Relaxed surfaces of RbGeSiSnP3 (C2/m)

Miller indices refer to the conventional cell with roughly a = 16.6 Å, b = 3.7 Å, c = 12.1 Å, beta = 100.7°. A slab's termination, or an adsorbate's site, needn't be the most stable one. Unless it was free, the lattice is the bulk crystal's, which may come from another functional.

A (201) slab (4 Ge, 12 P, 4 Rb, 4 Si and 4 Sn atoms), relaxed in r2SCAN+rVV10 with the first 10 atoms held:
28
Lattice="3.7007 0 0 -1.8503 15.859 0 0 0 29.2993" pbc="T T F"
P 1.85 9.829 12.517
Si 1.85 7.79 13.455
P 1.85 4.112 13.578
Sn 1.85 0.074 14.123
P 0 13.275 14.533
P 0 7.542 14.766
Sn 0 4.883 15.177
P 0 0.845 15.721
Si 1.85 13.027 15.844
P 1.85 10.987 16.783
Sn 1.85 10.481 7.851
P 1.85 7.793 8.295
P 0 11.247 9.526
Si 0 7.619 9.603
P 0 5.575 10.613
Ge 0 9.53 11.041
Rb 0 2.313 11.579
Rb 1.85 12.987 11.672
Ge 1.85 5.867 12.048
Ge 1.85 14.949 17.251
Rb 1.85 7.83 17.627
Rb 1.85 2.644 17.72
Ge 0 11.287 18.258
P 0 15.241 18.687
Si 0 13.197 19.697
P 0 9.57 19.773
P 1.85 13.023 21.004
Sn 1.85 10.336 21.448
